Relaxed structures: amorphous Ta45Si35La20 oxynitride with 30% N

A learned potential made each cell by melting and quenching, and set its density. DFT then relaxed only the atoms.

A cell of the glass (La5N16O36Si10Ta13), relaxed in r2SCAN:
80
Lattice="10.4268 0 0 0 10.4268 0 0 0 10.4268" pbc="T T T"
O 7.199 5.52 0.016
O 3.703 3.616 0.175
O 3.189 6.681 0.247
O 9.126 7.978 0.273
Ta 3.418 8.542 0.721
Si 4.709 2.582 0.874
O 10.135 0.166 1.061
O 1.25 8.126 1.114
O 6.038 3.414 1.273
N 9.265 4.368 1.307
O 4.926 8.439 1.708
La 7.391 8.691 1.653
Ta 7.372 4.591 1.77
O 1.416 1.962 1.855
N 2.093 4.773 2.092
O 4.059 1.97 2.239
Ta 0.493 3.792 2.333
N 2.605 9.974 2.271
Ta 0.511 9.545 2.395
Si 2.676 1.239 2.642
O 6.863 6.173 2.768
O 9.517 8.443 3.074
O 7.677 3.362 3.31
O 4.352 5.67 3.32
O 7.798 0.175 3.498
O 10.405 2.735 3.87
Si 5.666 6.353 3.919
O 0.514 5.2 4.002
Ta 2.481 5.665 3.974
O 2.422 7.509 4.172
N 0.39 10.343 4.16
O 2.491 1.461 4.251
O 5.596 7.928 4.363
Ta 7.662 1.789 4.464
La 3.659 9.369 4.646
O 5.942 1.66 5.03
O 8.332 7.268 5.045
Ta 9.203 9.256 5.008
Ta 0.596 1.578 5.267
O 6.096 5.712 5.375
N 2.999 4.901 5.692
N 9.088 1 5.809
La 9.622 5.43 5.983
O 7.718 3.336 6.131
Ta 6.816 7.477 6.267
N 10.34 8.654 6.323
O 7.66 9.248 6.326
La 5.192 3.44 6.485
O 10.352 3.107 6.566
O 1.716 1.096 6.741
O 1.312 6.572 7.014
O 5.303 8.646 6.989
Si 2.686 5.639 7.183
N 2.643 9.104 7.188
Si 1.132 8.211 7.393
Ta 8.732 2.411 7.482
O 4.229 0.854 7.623
O 3.82 6.713 7.694
Si 2.668 0.377 7.837
N 7.562 6.59 7.759
Si 4.015 8.3 7.923
O 7.155 1.294 8.055
O 6.099 4.343 8.266
O 2.578 4.652 8.45
La 8.822 9.349 8.492
N 8.825 4.19 8.745
Si 7.35 5.196 8.818
O 9.739 1.35 8.903
N 0.572 8.441 8.932
Ta 5.675 0.279 9
N 2.084 0.707 9.395
N 4.223 9.032 9.445
O 6.964 9.553 9.898
Si 9.91 4.529 10.083
N 0.493 5.904 10.093
N 5.208 1.321 10.342
Ta 0.677 1.449 10.262
Si 0.23 7.558 10.309
N 0.788 3.432 10.386
Ta 2.349 4.957 10.417

A cell of the glass (La6N15O37Si9Ta13), relaxed in r2SCAN:
80
Lattice="10.4529 0 0 0 10.4529 0 0 0 10.4529" pbc="T T T"
Ta 4.363 0.013 0.012
N 7.31 5.955 0.013
O 4.639 5.627 0.61
O 0.499 2.798 0.657
O 2.864 0.844 0.811
O 6.632 3.471 0.775
La 3.838 3.276 1.136
Si 7.528 4.754 1.221
O 8.487 9.984 1.316
N 1.537 5.285 1.382
N 4.939 9.364 1.414
La 0.705 0.491 1.548
O 9.08 4.534 1.664
Ta 6.706 10.167 2.055
O 5.361 1.404 2.203
Ta 0.405 4.111 2.324
La 4.38 7.353 2.318
O 2.121 8.171 2.443
O 6.931 5.504 2.613
O 1.92 2.775 2.748
O 9.738 7.362 2.792
N 6.821 8.416 2.978
O 9.885 2.336 3.241
Ta 7.955 6.983 3.338
O 7.438 0.761 3.581
Ta 1.087 7.112 3.555
Ta 5.594 1.861 4.004
N 0.703 5.109 4.032
O 3.936 2.845 4.197
Si 2.354 2.362 4.27
O 3.207 6.709 4.388
O 2.001 0.8 4.535
O 6.926 3.079 4.523
Ta 8.819 1.827 4.67
N 5.182 0.333 4.979
O 0.663 8.007 5.06
O 7.984 6.804 5.169
N 9.853 0.479 5.6
N 1.541 3.008 5.621
Si 0.993 4.618 5.638
Si 3.585 6.242 5.9
O 8.89 3.079 6.005
O 4.833 5.237 6.086
Ta 1.244 0.98 6.431
La 7.151 4.553 6.425
O 2.268 5.388 6.412
La 9.406 8.749 6.481
O 10.228 5.138 6.591
Ta 4.998 0.519 6.815
N 3.186 1.03 7.022
O 3.714 7.48 6.998
N 5.776 2.245 7.337
O 5.721 9.239 7.352
O 1.07 9.751 7.481
La 3.539 3.409 7.623
O 0.741 2.179 7.966
Si 10.108 5.855 8.043
O 8.458 6.129 8.037
O 0.321 7.338 7.968
Si 4.782 8.142 8.081
O 7.716 0.9 8.333
N 5.838 6.991 8.771
O 5.7 4.294 8.87
Ta 1.763 8.495 8.895
O 8.329 3.229 9.113
N 8.307 8.535 9.051
N 3.728 9.105 9.11
Ta 6.523 2.294 9.193
Si 7.573 7.044 9.156
N 0.226 4.871 9.281
Ta 10.154 2.847 9.38
O 2.23 6.757 9.608
O 2.732 4.138 9.699
O 4.599 2.003 9.765
Si 5.699 5.625 9.844
Ta 8.244 10.257 9.797
O 9.829 0.928 9.958
Si 1.679 5.32 10.131
O 0.991 9.216 10.311
N 6.449 0.463 10.424

A cell of the glass (La5N15O35Si10Ta12), relaxed in r2SCAN:
77
Lattice="10.3032 0 0 0 10.3032 0 0 0 10.3032" pbc="T T T"
N 9.308 3.195 0.105
N 2.353 4.306 0.223
N 1.073 8.329 0.211
Ta 1.729 6.445 0.407
N 4.098 2.261 0.592
O 8.018 8.154 0.586
Ta 0.969 10.057 0.717
O 3.069 10.011 0.798
N 10.251 5.827 0.929
N 7.284 1.953 1.415
Ta 7.667 6.315 1.523
Si 3.783 0.93 1.615
Si 8.593 2.953 1.725
Ta 3.106 3.584 1.778
O 2.804 6.411 2.054
N 8.077 4.581 2.192
O 5.892 6.698 2.172
O 5.136 0.455 2.371
N 2.55 1.682 2.545
O 0.253 9.871 2.495
O 4.771 4.243 2.598
Si 6.642 1.072 2.666
N 9.759 2.452 2.898
O 8.537 7.202 3.013
O 7.61 10.08 2.998
Ta 4.345 6.602 3.235
O 1.834 4.012 3.299
Ta 9.134 9.001 3.477
La 9.995 5.252 3.624
Ta 1.107 2.277 3.761
O 6.495 2.128 3.974
O 4.163 8.258 4.087
Ta 5.565 3.901 4.347
O 0.366 7.433 4.349
N 4.544 5.572 4.784
O 7.129 4.803 4.971
N 9.111 9.581 5.209
O 0.224 3.387 5.324
O 1.682 1.325 5.414
O 4.098 0.105 5.577
O 4.515 2.987 5.62
Si 3.797 8.821 5.593
O 7.779 7.414 5.812
Si 0.992 7.46 5.848
O 2.227 8.506 5.86
La 8.515 1.612 6.027
Si 7.725 5.814 6.124
O 9.21 5.268 6.273
O 1.519 5.935 6.279
Ta 3.302 1.674 6.364
Si 8.744 8.567 6.599
O 4.534 8.11 6.84
Ta 0.588 4.246 7.025
O 10.221 7.94 6.954
O 7.089 2.255 7.415
N 2.327 3.476 7.376
O 6.738 5.628 7.414
La 3.987 5.698 7.379
O 8.35 9.879 7.542
O 10.025 2.488 7.904
N 3.597 1.157 8.167
O 8.06 7.727 8.331
O 0.061 5.052 8.697
O 4.606 3.926 8.783
Si 7.053 6.511 8.794
La 4.272 8.994 9.069
Ta 3.076 2.845 9.168
O 2.814 6.785 9.152
O 5.625 7.076 9.251
Si 10.101 1.967 9.477
La 6.481 2.612 9.485
Ta 8.081 9.423 9.505
O 6.403 10.182 9.56
O 1.379 1.668 9.889
N 7.809 5.49 9.915
N 9.569 0.377 9.965
Si 9.451 4.894 10.045

A cell of the glass (La6N16O35Si10Ta12), relaxed in r2SCAN:
79
Lattice="10.4181 0 0 0 10.4181 0 0 0 10.4181" pbc="T T T"
Ta 1.216 3.205 0.536
Si 7.223 7.93 0.454
O 5.267 4.241 0.623
O 2.777 2.196 0.836
N 2.697 9.141 0.778
O 5.932 6.953 0.934
N 7.723 4.402 1.462
O 0.685 4.691 1.495
La 4.337 0.88 1.828
O 8.182 1.089 1.888
O 0.264 1.958 1.907
O 8.033 8.065 1.89
O 5.598 9.342 2.062
O 0.05 9.282 2.201
Ta 5.765 4.495 2.431
Ta 1.852 8.941 2.392
Ta 8.408 2.944 2.525
O 4.172 5.927 2.519
La 9.606 6.188 2.531
O 1.565 6.979 2.785
Ta 5.43 7.69 2.819
O 2.158 0.365 3.117
O 4.199 3.352 3.222
Si 0.948 1.472 3.314
N 6.607 2.886 3.295
O 6.507 5.956 3.487
Si 2.974 6.493 3.501
La 8.371 9.843 3.609
N 3.648 8.087 3.719
O 1.704 2.807 4.039
N 9.278 4.027 3.992
N 4.998 0.481 4.401
N 10.075 1.241 4.379
Si 3.118 3.603 4.464
O 6.299 8.335 4.465
O 9.33 7.764 4.612
N 2.726 5.282 4.673
Ta 5.608 2.221 4.911
Ta 10.212 2.976 5.338
Ta 4.744 9.294 5.516
N 3.967 2.924 5.736
O 7.094 1.487 5.864
La 7.036 6.334 5.918
O 0.999 6.86 5.974
Si 10.073 7.8 6.091
O 6.548 3.953 6.243
Si 1.922 5.555 6.192
O 2.963 9.556 6.2
O 0.302 9.279 6.448
N 1.061 4.133 6.517
O 4.882 7.235 6.468
O 1.516 1.239 6.983
N 9.258 2.94 7.014
N 5.797 9.676 7.033
Si 1.629 10.058 7.008
N 8.887 7.271 7.169
Ta 7.359 2.656 7.412
O 2.967 5.799 7.426
Si 4.239 6.714 7.87
La 3.277 2.476 7.955
O 5.636 2.009 8.324
Ta 0.102 3.956 8.336
O 7.891 0.983 8.517
O 5.38 5.781 8.604
O 1.913 9.704 8.608
Ta 6.164 0.045 8.688
Si 9.241 7.115 8.828
O 7.556 4.02 8.899
O 10.123 5.692 8.879
O 3.792 7.877 8.914
N 1.797 3.842 9.209
O 4.297 0.031 9.543
O 9.896 8.388 9.557
Si 3.158 9.238 9.553
O 10.086 2.613 9.831
N 7.902 6.7 9.86
Ta 6.655 5.188 9.983
N 7.028 9.368 10.024
La 9.308 0.086 10.266

A cell of the glass (La6N15O37Si9Ta13), relaxed in r2SCAN:
80
Lattice="10.4529 0 0 0 10.4529 0 0 0 10.4529" pbc="T T T"
O 6.388 0.942 0.115
Ta 6.924 9.446 0.077
O 9.078 0.742 0.236
O 9.001 3.655 0.373
O 10.051 6.005 0.355
O 1.197 3.622 0.462
O 5.599 8.371 0.589
Si 10.305 4.546 0.894
O 6.183 5.31 0.962
La 3.377 7.712 1.06
O 1.923 1.119 1.38
Si 9.253 0.195 1.757
La 4.765 1.32 1.95
N 7.753 9.78 1.946
O 7.269 2.283 2.028
O 10.179 9.361 2.248
Ta 1.21 2.501 2.501
Si 6.551 5.688 2.542
O 3.406 3.355 2.608
N 10.413 4.138 2.627
N 9.934 1.493 2.676
O 7.142 7.191 2.737
O 4.098 9.335 2.709
N 2.342 5.896 2.773
O 7.711 4.725 3.121
O 9.843 6.871 3.105
Ta 8.61 8.35 3.095
Ta 8.54 2.99 3.172
Si 3.583 4.852 3.306
N 5.132 5.571 3.435
Ta 0.783 5.883 3.854
O 4.678 0.923 4.246
O 1.723 1.998 4.21
Ta 4.362 9.494 4.566
O 8.828 9.099 4.765
N 8.296 2.265 4.936
La 0.378 0.153 4.978
O 3.437 4.65 4.955
O 1.225 7.408 4.967
O 3.935 7.465 5.319
O 0.552 4.666 5.359
O 5.991 9.203 5.402
N 2.621 9.673 5.512
Ta 5.237 5.645 5.593
La 3.897 2.49 5.7
N 6.093 3.961 5.805
Si 2.452 7.989 5.897
O 6.907 6.51 6.216
Ta 7.469 2.831 6.526
O 0.237 2.375 6.793
Si 0.083 4.054 6.788
O 6.004 1.546 6.995
N 8.84 4.414 6.992
La 7.62 9.135 6.982
O 4.373 5.421 7.308
Si 8.05 5.902 7.307
O 10.028 10.331 7.262
O 9.055 7.142 7.487
N 2.118 7.459 7.47
Si 10.204 1.311 8.03
O 3.585 2.258 7.952
N 1.377 4.409 7.992
N 8.599 1.909 8.372
Ta 2.816 6.038 8.432
O 7.077 5.671 8.642
O 6.023 9.974 8.686
Ta 5.199 1.309 8.864
Ta 2.203 3.116 9.146
N 1.102 1.369 9.155
N 6.156 3.069 9.391
La 0.058 7.79 9.36
O 4.464 6.572 9.532
Ta 5.617 5.031 9.64
O 8.247 8.617 9.554
O 3.675 4.203 9.716
O 1.977 6.546 10.022
N 3.729 0.892 10.096
Ta 7.916 2.294 10.127
Si 2.081 0.443 10.288
O 1.792 9.317 10.382

A cell of the glass (La5N15O35Si10Ta12), relaxed in r2SCAN:
77
Lattice="10.3032 0 0 0 10.3032 0 0 0 10.3032" pbc="T T T"
O 7.519 1.122 0.199
N 5.115 2.575 0.286
O 2.233 3.451 0.38
O 1.347 7.173 0.496
N 3.965 5.603 0.574
O 8.321 8.698 0.656
Ta 2.448 8.638 0.779
N 5.98 7.3 1.097
O 10.155 1.342 1.438
Si 8.476 1.362 1.533
O 5.465 10.219 1.71
Ta 6.958 8.867 1.813
O 8.099 2.898 1.908
Ta 4.789 1.643 2.038
La 1.561 5.236 2.129
N 3.564 7.84 2.124
N 9.47 6.108 2.266
N 1.648 9.612 2.398
Ta 4.859 6.047 2.479
O 8.039 0.224 2.614
O 3.06 1.66 2.727
O 6.583 5.058 2.755
O 3.691 4.771 2.999
Ta 1.107 1.224 3.065
Si 7.125 3.518 3.063
O 0.917 3.201 3.35
N 5.884 2.4 3.373
N 7.223 7.977 3.588
Ta 2.749 8.617 3.736
Ta 8.665 6.114 3.824
O 1.766 7.015 3.858
O 8.267 4.003 4.166
O 4.913 6.781 4.321
N 10.06 1.301 4.433
O 4.712 9.312 4.364
Si 5.803 8.095 4.595
O 2.294 0.165 4.81
O 10.29 5.163 4.887
O 9.662 7.482 4.927
Ta 10.041 3.164 5.039
La 8.73 9.658 4.979
La 5.001 1.18 5.795
Ta 1.022 6.63 5.841
O 3.9 3.057 5.895
O 2.343 8.241 5.875
O 2.396 5.31 6.139
O 6.403 8.411 6.081
O 7.395 1.012 6.15
O 1.21 3.018 6.261
Si 2.085 9.818 6.339
O 8.721 3.292 6.611
Si 2.654 3.774 6.581
O 0.493 9.841 6.644
O 7.499 6.11 6.753
Si 8.148 1.899 7.32
Si 7.341 7.696 7.254
N 3.159 0.16 7.45
O 0.436 6.705 7.537
N 8.649 8.656 7.554
Si 9.781 9.8 8.01
Ta 7.101 4.646 8.054
N 9.379 1.138 8.162
O 2.816 3.585 8.213
N 6.876 2.601 8.279
O 6.49 7.57 8.621
N 5.347 5.046 8.707
O 5.365 0.438 8.946
Si 3.862 10.011 8.934
La 1.164 1.702 9.33
O 8.236 5.138 9.346
O 0.443 9.45 9.277
N 3.841 8.376 9.481
Si 6.261 1.683 9.588
La 9.556 7.179 9.727
Ta 3.897 4.003 9.846
Ta 5.099 6.905 9.76
O 2.919 0.276 10.205
